Relaxed structures: F-43m ZnSe(110) on Pmc21 ScAlN2(010) [wurtzite (10-10)]

3 cells of ZnSe(110) on 4 of ScAlN2(010), with [1-1-2] along [100]; the film is strained by +0.9% and −3.9% in the plane and +1.4% along its normal. The learned potential PET-MAD placed the film on the substrate, for up to three pairs of terminations. DFT then relaxed up to 6 Å on each side of the interface, with the rest of the substrate held and the rest of the film rigid, and the same atoms of each slab alone.

The interface (32 Al, 64 N, 32 Sc, 30 Se and 30 Zn atoms), relaxed in r2SCAN+rVV10:
188
Lattice="6.6435 0 0 0 9.8678 0 0 0 56" pbc="T T F"
N 3.315 2.862 6.989
N 6.637 2.862 6.989
Sc 3.316 4.903 6.964
Sc 6.638 4.903 6.964
N 3.315 7.796 6.989
N 6.637 7.796 6.989
Sc 3.316 9.837 6.964
Sc 6.638 9.837 6.964
Al 1.654 2.433 7.826
Al 4.976 2.433 7.826
Al 1.654 7.367 7.826
Al 4.976 7.367 7.826
N 1.654 0.511 7.971
N 4.976 0.511 7.971
N 1.654 5.445 7.971
N 4.976 5.445 7.971
N 1.655 2.97 9.64
N 4.977 2.97 9.64
N 1.655 7.904 9.64
N 4.977 7.904 9.64
Al 1.656 4.844 9.76
Al 4.978 4.844 9.76
Al 1.656 9.778 9.76
Al 4.978 9.778 9.76
N 3.317 0.309 10.665
N 6.639 0.309 10.665
Sc 3.318 2.473 10.712
Sc 6.64 2.473 10.712
N 3.317 5.243 10.665
N 6.639 5.243 10.665
Sc 3.318 7.407 10.712
Sc 6.64 7.407 10.712
Sc 0 0.003 12.782
Sc 3.322 0.003 12.782
N 0 2.775 12.829
N 3.322 2.775 12.829
Sc 0 4.937 12.782
Sc 3.322 4.937 12.782
N 0 7.709 12.829
N 3.322 7.709 12.829
Al 1.661 2.375 13.757
Al 4.983 2.375 13.757
Al 1.661 7.309 13.757
Al 4.983 7.309 13.757
N 1.661 0.497 13.876
N 4.983 0.497 13.876
N 1.661 5.431 13.876
N 4.983 5.431 13.876
N 1.661 2.964 15.528
N 4.983 2.964 15.528
N 1.661 7.898 15.528
N 4.983 7.898 15.528
Al 1.661 4.842 15.647
Al 4.983 4.842 15.647
Al 1.661 9.776 15.647
Al 4.983 9.776 15.647
N 0 0.308 16.574
N 3.322 0.308 16.574
Sc 0 2.47 16.622
Sc 3.322 2.47 16.622
N 0 5.242 16.574
N 3.322 5.242 16.574
Sc 0 7.404 16.622
Sc 3.322 7.404 16.622
Sc 0 0.003 18.697
Sc 3.322 0.003 18.697
N 0 2.775 18.745
N 3.322 2.775 18.745
Sc 0 4.937 18.697
Sc 3.322 4.937 18.697
N 0 7.709 18.745
N 3.322 7.709 18.745
Al 1.661 2.375 19.672
Al 4.983 2.375 19.672
Al 1.661 7.309 19.672
Al 4.983 7.309 19.672
N 1.661 0.497 19.791
N 4.983 0.497 19.791
N 1.661 5.431 19.791
N 4.983 5.431 19.791
N 1.661 2.964 21.443
N 4.983 2.964 21.443
N 1.661 7.898 21.443
N 4.983 7.898 21.443
Al 1.661 4.842 21.562
Al 4.983 4.842 21.562
Al 1.661 9.776 21.562
Al 4.983 9.776 21.562
N 0 0.308 22.489
N 3.322 0.308 22.489
Sc 0 2.47 22.537
Sc 3.322 2.47 22.537
N 0 5.242 22.489
N 3.322 5.242 22.489
Sc 0 7.404 22.537
Sc 3.322 7.404 22.537
Sc 6.628 0.027 24.625
N 6.628 2.753 24.649
Sc 6.637 4.912 24.587
Sc 3.336 4.971 24.627
Sc 3.329 9.826 24.571
N 3.329 2.824 24.657
N 3.333 7.665 24.656
N 6.636 7.74 24.66
Al 1.67 2.37 25.534
N 1.703 0.496 25.628
Al 4.966 2.38 25.597
Al 1.646 7.308 25.568
Al 5.003 7.301 25.601
N 4.926 0.505 25.683
N 1.629 5.433 25.66
N 5.027 5.42 25.721
N 1.589 2.951 27.307
N 1.719 7.887 27.348
N 5.04 2.922 27.417
Al 1.58 4.852 27.427
N 4.931 7.903 27.384
Al 1.734 9.786 27.404
Al 5.076 4.829 27.51
Al 4.888 9.805 27.465
N 0.021 0.2 28.113
N 3.313 5.026 28.216
Sc 3.315 7.07 28.349
N 3.256 0.472 28.45
Sc 0.04 2.188 28.386
Sc 3.252 2.761 28.437
N 0.029 5.505 28.418
Sc 0.003 7.778 28.457
Zn 0.676 5.45 30.278
Zn 3.129 9.614 30.286
Se 1.159 3.076 30.741
Se 2.64 6.996 30.866
Se 5.492 9.525 30.872
Zn 5.791 1.911 31.445
Zn 4.029 5.905 32.567
Se 6.377 6.361 32.569
Se 2.084 9.834 32.649
Se 4.29 3.305 32.674
Zn 2.096 2.319 32.91
Zn 6.522 8.774 32.875
Zn 5.306 2.385 34.741
Zn 0.792 5.685 34.661
Se 3.074 6.508 34.73
Zn 3.101 8.955 34.691
Se 0.915 3.252 34.773
Se 5.369 9.799 34.761
Zn 1.978 2.368 36.751
Se 4.237 3.215 36.75
Zn 4.193 5.657 36.751
Se 6.451 6.504 36.75
Zn 6.407 8.946 36.751
Se 2.022 9.793 36.75
Zn 5.3 2.368 38.775
Se 0.915 3.215 38.774
Zn 0.871 5.657 38.775
Se 3.13 6.504 38.774
Zn 3.085 8.946 38.775
Se 5.344 9.793 38.774
Zn 1.978 2.368 40.799
Se 4.237 3.215 40.798
Zn 4.193 5.657 40.799
Se 6.451 6.504 40.798
Zn 6.407 8.946 40.799
Se 2.022 9.793 40.798
Zn 5.3 2.368 42.823
Se 0.915 3.215 42.822
Zn 0.871 5.657 42.823
Se 3.13 6.504 42.822
Zn 3.085 8.946 42.823
Se 5.344 9.793 42.822
Zn 1.987 2.357 44.816
Zn 4.202 5.647 44.816
Zn 6.416 8.936 44.816
Se 4.251 3.202 44.864
Se 6.466 6.491 44.864
Se 2.037 9.78 44.864
Se 0.916 3.219 46.835
Se 3.13 6.508 46.835
Se 5.345 9.797 46.835
Zn 5.292 2.385 46.951
Zn 0.863 5.674 46.951
Zn 3.078 8.963 46.951
Zn 2.304 2.103 48.417
Zn 4.519 5.392 48.417
Zn 0.089 8.681 48.417
Se 4.341 3.12 49.062
Se 6.556 6.409 49.062
Se 2.127 9.699 49.062

The strained slab of F-43m ZnSe(110) alone (30 Se and 30 Zn atoms), relaxed in r2SCAN+rVV10:
60
Lattice="6.6435 0 0 0 9.8678 0 0 0 32" pbc="T T F"
Se 1.024 3.108 6.724
Se 3.239 6.398 6.724
Se 5.453 9.687 6.724
Zn 5.63 2.091 7.369
Zn 1.201 5.38 7.369
Zn 3.416 8.669 7.369
Zn 1.975 2.373 8.835
Zn 4.189 5.662 8.835
Zn 6.404 8.951 8.835
Se 4.242 3.207 8.952
Se 6.456 6.496 8.952
Se 2.027 9.785 8.952
Se 0.935 3.189 10.923
Se 3.149 6.479 10.923
Se 5.364 9.768 10.923
Zn 5.314 2.345 10.969
Zn 0.885 5.634 10.969
Zn 3.1 8.923 10.969
Zn 1.983 2.356 12.964
Se 4.242 3.203 12.964
Zn 4.197 5.645 12.964
Se 6.456 6.492 12.964
Zn 6.412 8.935 12.964
Se 2.027 9.781 12.964
Zn 5.305 2.356 14.988
Se 0.92 3.203 14.988
Zn 0.876 5.645 14.988
Se 3.134 6.492 14.988
Zn 3.09 8.935 14.988
Se 5.349 9.781 14.988
Zn 1.983 2.356 17.012
Se 4.242 3.203 17.012
Zn 4.197 5.645 17.012
Se 6.456 6.492 17.012
Zn 6.412 8.935 17.012
Se 2.027 9.781 17.012
Zn 5.305 2.356 19.036
Se 0.92 3.203 19.036
Zn 0.876 5.645 19.036
Se 3.134 6.492 19.036
Zn 3.09 8.935 19.036
Se 5.349 9.781 19.036
Zn 1.992 2.346 21.03
Zn 4.207 5.635 21.03
Zn 6.421 8.924 21.03
Se 4.256 3.19 21.078
Se 6.47 6.479 21.078
Se 2.042 9.768 21.078
Se 0.921 3.207 23.049
Se 3.135 6.496 23.049
Se 5.35 9.786 23.049
Zn 5.297 2.373 23.164
Zn 0.868 5.662 23.164
Zn 3.083 8.951 23.164
Zn 2.309 2.091 24.631
Zn 4.523 5.38 24.631
Zn 0.094 8.669 24.631
Se 4.346 3.108 25.276
Se 6.561 6.398 25.276
Se 2.132 9.687 25.276
